Relaxed structures from a DFT study of Mg on Ga's site at the As core of the 90° Shockley partial in GaAs (F-43m)

They can include metastable forms and reference structures, such as a clean host or a free molecule. Learned potentials proposed many of the starting structures, and made any amorphous part.

The defect in the dipole's cell (As288Ga287Mg, charge -1), relaxed in r2SCAN:
576
Lattice="19.6274 -19.6999 0.0151 21.968 19.6999 -0.0305 0 0 16.0337" pbc="T T T"
Ga 22.732 -16.011 0.019
As 22.636 -13.566 0.021
As 15.683 -13.527 0.008
As 10.967 -10.252 0.027
As 24.905 -10.239 0.011
Ga 20.319 -9.455 0.012
Ga 13.299 -9.417 0.005
As 27.201 -6.993 -0.002
Ga 29.501 -6.204 0.018
Ga 8.598 -6.117 0.017
As 8.505 -3.661 0.016
As 22.763 -3.696 -0.002
As 29.561 -3.744 0.012
Ga 3.81 -2.864 0.013
Ga 18.189 -2.85 0.009
As 18.533 -0.408 0.007
Ga 1.104 0.419 0.021
As 35.445 2.829 0.003
As 21.141 2.877 -0.003
Ga 23.47 3.711 -0.006
Ga 37.759 3.717 -0.014
Ga 16.641 3.754 -0.001
As 30.597 6.106 0.032
As 16.71 6.189 0.004
As 23.58 6.166 -0.002
Ga 19.003 6.994 -0.003
Ga 25.909 6.979 0.002
Ga 32.934 6.959 0.001
As 12.135 9.409 -0.015
As 19.023 9.44 0.002
As 25.944 9.439 -0.001
Ga 14.429 10.205 0.024
Ga 21.318 10.268 -0.007
Ga 28.27 10.263 0.011
As 21.279 12.722 -0.01
As 28.246 12.726 -0.006
Ga 16.685 13.465 -0.009
Ga 23.582 13.546 -0.013
As 23.471 16 -0.022
Ga 18.847 16.802 -0.02
As 3.447 -0.416 0.077
Ga 7.91 0.395 0.057
Ga 30.582 3.62 0.086
As 14.402 12.644 0.068
Ga 31.869 -3.016 0.216
Ga 13.892 0.615 0.268
As 32.427 -0.627 0.725
Ga 11.647 0.605 1.3
As 34.721 -0.614 1.743
Ga 12.184 -6.051 1.942
As 12.243 -3.569 1.852
As 28.788 -0.476 1.948
Ga 24.325 0.425 1.932
As 10.974 2.927 1.893
Ga 8.709 7.005 1.946
As 16.984 -16.812 2.01
Ga 19.292 -15.98 2.014
As 19.174 -13.53 2.009
As 26.053 -13.512 1.989
Ga 14.476 -12.74 2.014
Ga 21.485 -12.717 2.01
As 14.468 -10.259 2.008
As 21.444 -10.263 2.025
As 28.321 -10.263 1.994
Ga 30.624 -9.512 2.003
Ga 9.81 -9.388 2.033
Ga 16.812 -9.437 2.005
Ga 23.746 -9.441 2.007
As 30.606 -7.083 2.007
As 16.845 -6.967 2.016
As 23.767 -6.985 2.002
As 9.829 -6.897 2.017
Ga 19.187 -6.159 2.002
Ga 26.07 -6.181 2
As 5.024 -3.671 2.025
As 19.307 -3.692 2.016
As 26.164 -3.721 1.997
Ga 35.103 -3.033 2.008
Ga 21.643 -2.862 1.999
Ga 28.465 -2.935 2.012
Ga 14.689 -2.812 1.978
As 21.972 -0.41 1.984
Ga 17.5 0.421 2.036
Ga 39.272 0.437 1.971
As 4.246 2.858 2.004
As 17.715 2.877 2.006
As 24.634 2.874 1.987
Ga 34.156 3.578 2.008
Ga 6.497 3.748 1.961
Ga 20.018 3.703 2.004
Ga 27.005 3.671 1.998
Ga 13.214 3.818 1.967
As 27.085 6.14 2.001
As 34.101 6.077 1.995
As 13.273 6.237 1.999
As 20.126 6.158 2.003
Ga 29.432 6.946 2.042
Ga 15.574 6.987 2.008
Ga 22.433 6.99 2.002
As 15.583 9.422 2.023
As 22.469 9.448 2.001
As 29.456 9.433 2.016
Ga 17.871 10.243 2.007
Ga 24.783 10.274 2.001
As 17.83 12.69 2.006
As 24.759 12.734 1.995
Ga 20.114 13.527 1.996
Ga 27.079 13.57 2.001
As 20.003 15.979 1.983
Ga 22.283 16.819 1.98
As 21.956 19.274 1.985
Ga 32.889 -6.303 2.115
Ga 7.348 -2.795 2.063
As 15.214 -0.399 2.06
Ga 4.652 0.415 2.068
As 31.706 2.773 2.138
As 32.853 -3.872 2.239
As 7.035 -0.344 2.202
Ga 31.03 0.398 2.453
As 11.758 -0.363 3.631
Ga 11.196 -2.752 3.912
As 38.075 -0.426 3.914
Ga 27.643 0.404 3.903
Ga 35.692 0.42 3.88
Ga 9.864 3.795 3.923
As 9.853 6.227 3.941
As 20.442 -16.824 4.018
Ga 22.738 -16 4.021
As 22.624 -13.551 4.014
As 15.68 -13.538 4.015
Ga 18.008 -12.714 4.014
Ga 24.915 -12.727 4.007
As 10.981 -10.26 4.026
As 17.973 -10.257 4.013
As 24.873 -10.28 4.007
Ga 27.166 -9.484 3.997
Ga 13.31 -9.388 4.005
Ga 20.298 -9.445 4.013
As 20.326 -6.984 4.01
As 27.158 -7.048 4.005
As 13.328 -6.899 3.983
Ga 29.465 -6.338 4.011
Ga 22.64 -6.162 4.007
Ga 15.69 -6.114 4.02
Ga 8.675 -6.002 4.027
As 29.458 -3.921 4.001
As 36.235 -3.765 4.031
As 22.758 -3.702 4.003
As 15.782 -3.645 4.03
As 8.701 -3.496 4.031
Ga 3.784 -2.881 4.018
Ga 18.166 -2.851 4.017
Ga 25.071 -2.881 3.998
As 3.442 -0.43 4.017
As 25.345 -0.424 3.973
Ga 1.127 0.423 3.995
Ga 14.056 0.394 4.046
Ga 20.872 0.421 4.022
As 28.146 2.829 4.024
As 14.287 2.87 3.956
As 21.153 2.874 4.003
As 35.417 2.862 3.996
As 7.581 2.991 3.988
Ga 16.578 3.691 4.001
Ga 23.484 3.704 3.995
Ga 37.758 3.706 3.978
As 16.68 6.145 4.011
As 23.593 6.166 4
Ga 32.941 6.948 4.008
Ga 12.141 7.014 4.002
Ga 18.979 6.965 4.006
Ga 25.922 6.99 4.002
As 12.14 9.441 4.009
As 19.01 9.417 4.007
As 25.964 9.459 4.001
Ga 14.445 10.195 4.037
Ga 21.306 10.253 4.005
Ga 28.294 10.303 4.01
As 21.269 12.708 4
As 28.305 12.786 3.999
Ga 16.687 13.484 4.019
Ga 23.571 13.533 3.996
As 23.453 15.986 3.987
Ga 18.85 16.822 3.98
As 18.524 -0.404 4.075
Ga 30.567 3.613 4.133
As 30.594 6.099 4.073
As 14.423 12.624 4.078
Ga 31.666 -3.044 4.243
Ga 8.074 0.602 4.289
As 31.152 -0.639 4.77
Ga 10.312 0.594 5.328
As 28.848 -0.624 5.762
As 34.775 -0.478 5.927
Ga 39.25 0.425 5.929
As 10.944 2.918 5.906
As 16.962 -16.821 6.017
Ga 19.278 -15.992 6.021
As 19.164 -13.538 6.024
As 26.051 -13.511 6.023
Ga 14.513 -12.698 6.021
Ga 21.478 -12.726 6.02
As 21.435 -10.271 6.003
As 28.324 -10.265 5.995
As 14.486 -10.232 6.007
Ga 23.738 -9.451 6.01
Ga 30.619 -9.486 6.026
Ga 9.81 -9.392 6.026
Ga 16.826 -9.428 6.025
As 30.604 -7.055 6.038
As 16.859 -6.966 6.012
As 23.753 -6.998 6.015
As 9.829 -6.902 6.028
Ga 19.197 -6.158 6.023
Ga 26.056 -6.21 6.012
Ga 12.18 -6.053 6.008
As 26.125 -3.76 6.012
As 4.999 -3.701 6.016
As 19.317 -3.697 6.009
As 12.231 -3.566 6.005
Ga 28.421 -3.029 5.985
Ga 21.652 -2.868 6.011
Ga 35.076 -2.942 6.018
Ga 7.309 -2.815 6.014
As 21.988 -0.417 6.017
Ga 24.304 0.437 5.997
As 4.242 2.862 6.008
As 17.694 2.873 6.008
As 24.618 2.883 6.008
Ga 6.504 3.75 6.017
Ga 13.233 3.71 5.97
Ga 20.012 3.691 6.003
Ga 26.972 3.699 6.001
Ga 34.235 3.694 6.038
As 13.259 6.161 5.992
As 20.121 6.151 6.008
As 27.073 6.161 6.013
As 34.155 6.156 6.011
Ga 8.714 6.995 5.961
Ga 15.554 6.96 6.018
Ga 22.432 6.979 6.004
Ga 29.417 6.974 6.048
As 15.576 9.403 6.04
As 22.466 9.437 6.006
As 29.449 9.451 6.02
Ga 17.868 10.223 6.012
Ga 24.78 10.259 6.005
As 17.838 12.669 6.01
As 24.749 12.718 5.999
Ga 20.115 13.532 6.002
Ga 27.066 13.547 5.997
As 20.004 15.989 5.989
Ga 22.287 16.829 5.99
As 21.974 19.287 5.965
Ga 32.897 -6.291 6.092
Ga 14.645 -2.783 6.056
As 6.753 -0.407 6.095
Ga 4.473 0.405 6.052
Ga 17.324 0.428 6.066
As 32.866 -3.857 6.172
As 14.934 -0.331 6.196
As 31.907 2.826 6.152
Ga 32.548 0.444 6.459
As 10.201 -0.391 7.638
Ga 10.819 -2.778 7.914
As 25.505 -0.422 7.938
Ga 27.894 0.417 7.898
Ga 35.928 0.394 7.883
Ga 9.875 3.767 7.925
As 20.432 -16.825 8.029
Ga 22.732 -16.011 8.017
As 22.636 -13.566 8.011
As 15.683 -13.527 8.029
Ga 18.01 -12.702 8.036
Ga 24.909 -12.683 8.012
As 10.966 -10.252 8.032
As 17.976 -10.245 8.035
As 24.907 -10.239 8.003
Ga 20.319 -9.455 8.019
Ga 13.299 -9.417 8.007
Ga 27.199 -9.443 7.995
As 20.322 -6.983 8.033
As 27.202 -6.993 8.017
As 13.358 -6.943 7.989
Ga 22.638 -6.162 8.027
Ga 29.502 -6.204 8.035
Ga 8.598 -6.117 8.034
Ga 15.715 -6.146 8.026
As 36.226 -3.794 8.004
As 8.505 -3.661 8.034
As 15.835 -3.685 8.01
As 22.762 -3.696 8.019
As 29.56 -3.745 8.028
Ga 3.81 -2.864 8.031
Ga 18.189 -2.85 8.009
Ga 25.079 -2.867 8.012
As 18.533 -0.408 8.01
As 38.224 -0.434 7.965
Ga 1.104 0.419 8.039
Ga 20.855 0.428 7.998
As 35.445 2.829 8.02
As 7.632 2.875 8
As 21.141 2.877 8.011
As 28.182 2.857 7.982
As 14.361 3 8.007
Ga 23.47 3.711 8.009
Ga 37.759 3.717 8.007
Ga 16.642 3.754 8.016
As 30.597 6.106 8.046
As 9.843 6.201 7.962
As 16.71 6.189 8.022
As 23.58 6.166 8.014
Ga 12.138 6.977 7.992
Ga 19.003 6.994 8.015
Ga 25.909 6.979 8.018
Ga 32.934 6.96 8.015
As 12.135 9.409 8.005
As 19.023 9.44 8.02
As 25.944 9.439 8.015
Ga 14.428 10.205 8.043
Ga 21.318 10.268 8.011
Ga 28.27 10.263 8.027
As 21.279 12.722 8.007
As 28.246 12.726 8.011
Ga 16.685 13.465 8.007
Ga 23.582 13.546 8.005
As 23.471 16 7.995
Ga 18.847 16.802 7.996
As 3.446 -0.416 8.094
Ga 7.911 0.395 8.075
Ga 30.582 3.621 8.101
As 14.402 12.644 8.085
Ga 31.868 -3.017 8.231
Ga 13.892 0.616 8.286
As 32.426 -0.627 8.74
Ga 11.648 0.606 9.319
As 34.72 -0.618 9.757
As 12.246 -3.57 9.868
Ga 24.326 0.43 9.948
As 10.972 2.928 9.912
As 16.983 -16.814 10.03
Ga 19.289 -15.97 10.033
As 19.175 -13.524 10.037
As 26.045 -13.507 10.006
Ga 14.467 -12.744 10.034
Ga 21.495 -12.708 9.998
As 14.437 -10.263 10.011
As 21.477 -10.29 9.966
As 28.307 -10.26 10.006
Ga 16.775 -9.453 10.045
Ga 23.739 -9.454 9.996
Ga 30.613 -9.512 10.019
Ga 9.813 -9.388 10.046
As 30.603 -7.083 10.025
As 16.852 -6.972 10.038
As 23.763 -6.989 10.029
As 9.83 -6.897 10.033
Ga 26.061 -6.183 10.018
Ga 12.185 -6.054 9.961
Ga 19.192 -6.122 10.045
As 5.024 -3.669 10.043
As 19.299 -3.664 10.018
As 26.165 -3.72 10.016
Ga 35.102 -3.036 10.024
Ga 21.641 -2.852 10.018
Ga 28.465 -2.935 10.029
Ga 14.693 -2.812 9.996
As 28.788 -0.476 9.965
As 21.973 -0.402 9.998
Ga 17.503 0.416 10.047
Ga 39.271 0.436 9.988
As 4.239 2.869 10.017
As 17.717 2.874 10.02
As 24.635 2.877 10.003
Ga 34.15 3.575 10.024
Ga 20.019 3.702 10.02
Ga 27.006 3.673 10.014
Ga 6.492 3.753 9.976
Ga 13.213 3.818 9.986
As 27.085 6.142 10.017
As 34.094 6.073 10.01
As 13.271 6.237 10.018
As 20.127 6.157 10.019
Ga 8.701 7.008 9.961
Ga 15.573 6.985 10.027
Ga 22.434 6.99 10.019
As 15.581 9.421 10.042
As 22.47 9.448 10.018
As 29.458 9.433 10.031
Ga 17.869 10.242 10.025
Ga 24.784 10.274 10.018
As 17.83 12.69 10.024
As 24.76 12.734 10.012
Ga 20.114 13.527 10.013
Ga 27.079 13.571 10.018
As 20.002 15.979 10
Ga 22.283 16.82 9.998
As 21.956 19.275 10.003
Ga 32.886 -6.304 10.132
Ga 7.347 -2.792 10.081
As 15.215 -0.4 10.076
Ga 4.648 0.424 10.083
Ga 29.433 6.946 10.057
As 7.031 -0.341 10.22
As 31.703 2.772 10.154
As 32.852 -3.873 10.255
Ga 31.031 0.397 10.469
As 11.759 -0.363 11.649
Ga 11.199 -2.753 11.929
As 38.072 -0.428 11.931
Ga 27.648 0.412 11.92
Ga 35.685 0.409 11.896
Ga 9.858 3.799 11.94
As 20.44 -16.82 12.034
Ga 22.733 -15.983 12.038
As 15.656 -13.567 12.032
As 22.612 -13.539 12.03
Ga 17.965 -12.711 12.031
Ga 24.902 -12.718 12.024
As 10.974 -10.261 12.043
As 17.884 -10.29 12.03
As 24.856 -10.273 12.024
Ga 27.148 -9.485 12.014
Ga 13.301 -9.391 12.022
Mg 20.279 -9.439 12.03
As 27.154 -7.048 12.022
As 13.329 -6.9 12
As 20.34 -6.897 12.026
Ga 29.46 -6.338 12.028
Ga 15.694 -6.118 12.037
Ga 22.628 -6.121 12.023
Ga 8.676 -6.001 12.044
As 29.458 -3.921 12.017
As 36.234 -3.767 12.048
As 22.776 -3.671 12.019
As 15.784 -3.646 12.047
As 8.702 -3.494 12.048
Ga 3.784 -2.876 12.035
Ga 25.081 -2.861 12.015
Ga 18.166 -2.844 12.034
As 3.442 -0.423 12.034
As 25.352 -0.41 11.99
Ga 1.126 0.428 12.012
Ga 20.873 0.424 12.039
As 28.148 2.834 12.041
As 35.403 2.847 12.012
As 14.287 2.869 11.973
As 21.155 2.877 12.02
As 7.574 2.996 12.006
Ga 16.581 3.686 12.018
Ga 23.485 3.706 12.012
Ga 37.74 3.687 11.995
As 16.681 6.141 12.028
As 9.846 6.231 11.958
As 23.594 6.168 12.017
Ga 32.938 6.946 12.025
Ga 12.135 7.014 12.019
Ga 18.979 6.963 12.022
Ga 25.924 6.991 12.018
As 12.13 9.442 12.026
As 19.01 9.416 12.023
As 25.967 9.46 12.018
Ga 21.306 10.253 12.022
Ga 28.298 10.303 12.027
As 21.27 12.709 12.017
As 28.306 12.787 12.016
Ga 16.685 13.483 12.035
Ga 23.571 13.535 12.013
As 23.454 15.988 12.003
Ga 18.848 16.822 11.997
As 18.525 -0.398 12.091
Ga 14.059 0.394 12.063
Ga 30.567 3.614 12.149
As 30.593 6.099 12.09
Ga 14.437 10.194 12.054
As 14.42 12.623 12.095
Ga 31.665 -3.045 12.259
Ga 8.071 0.607 12.305
As 31.153 -0.64 12.786
Ga 10.311 0.596 13.342
As 28.849 -0.623 13.778
As 34.774 -0.482 13.947
Ga 39.249 0.424 13.946
As 10.942 2.92 13.921
As 16.96 -16.823 14.032
Ga 19.274 -15.982 14.036
As 19.166 -13.532 14.031
As 26.043 -13.505 14.04
Ga 14.504 -12.702 14.035
As 28.309 -10.262 14.017
As 14.456 -10.235 14.037
Ga 30.608 -9.487 14.045
Ga 9.814 -9.393 14.047
Ga 16.791 -9.443 14.018
As 16.867 -6.972 14.024
As 23.749 -7.003 14.022
As 9.829 -6.902 14.045
Ga 26.047 -6.212 14.027
Ga 12.181 -6.056 14.023
Ga 19.202 -6.122 14.013
As 26.126 -3.76 14.026
As 4.999 -3.699 14.031
As 19.31 -3.669 14.041
As 12.233 -3.567 14.022
Ga 28.422 -3.029 14.002
Ga 21.651 -2.859 14.026
Ga 35.075 -2.945 14.036
Ga 7.308 -2.812 14.03
As 21.988 -0.41 14.036
Ga 24.305 0.442 14.015
As 4.234 2.874 14.029
As 17.696 2.87 14.028
As 24.619 2.887 14.026
Ga 13.232 3.71 13.986
Ga 20.013 3.69 14.021
Ga 26.974 3.701 14.019
Ga 6.498 3.755 14.035
As 13.257 6.161 14.006
As 20.122 6.15 14.026
As 27.074 6.162 14.031
As 34.148 6.152 14.029
Ga 8.706 6.999 13.979
Ga 15.553 6.959 14.033
Ga 22.432 6.979 14.021
As 22.467 9.437 14.023
As 29.452 9.451 14.04
Ga 17.867 10.222 14.028
Ga 24.782 10.26 14.021
As 17.837 12.668 14.027
As 24.75 12.718 14.016
Ga 20.114 13.532 14.019
Ga 27.067 13.548 14.014
As 20.003 15.989 14.006
Ga 22.286 16.829 14.006
As 21.974 19.287 13.981
Ga 21.489 -12.719 14.065
As 21.468 -10.3 14.095
Ga 23.73 -9.465 14.052
As 30.601 -7.056 14.055
Ga 32.894 -6.293 14.109
Ga 14.648 -2.784 14.072
As 6.751 -0.404 14.111
Ga 4.471 0.414 14.071
Ga 17.328 0.424 14.088
Ga 34.229 3.69 14.055
Ga 29.418 6.975 14.066
As 15.574 9.401 14.054
As 32.864 -3.858 14.19
As 14.936 -0.332 14.214
As 31.903 2.823 14.17
Ga 32.547 0.442 14.477
As 10.201 -0.391 15.653
Ga 10.819 -2.778 15.928
Ga 27.895 0.417 15.914
Ga 35.928 0.394 15.9
Ga 9.875 3.767 15.941
As 20.432 -16.825 16.041
Ga 18.01 -12.702 16.037
Ga 24.909 -12.682 16.037
As 17.976 -10.245 16.032
Ga 27.198 -9.443 16.031
As 20.323 -6.983 16.029
As 13.358 -6.944 16.008
Ga 22.638 -6.162 16.028
Ga 15.715 -6.146 16.024
As 36.226 -3.794 16.022
As 15.835 -3.685 16.03
Ga 25.079 -2.868 16.024
As 25.505 -0.423 15.955
As 38.224 -0.434 15.983
Ga 20.855 0.427 16.019
As 7.632 2.875 16.014
As 28.182 2.857 16
As 14.361 2.999 16.023
As 9.843 6.202 15.977
Ga 12.138 6.977 16.008
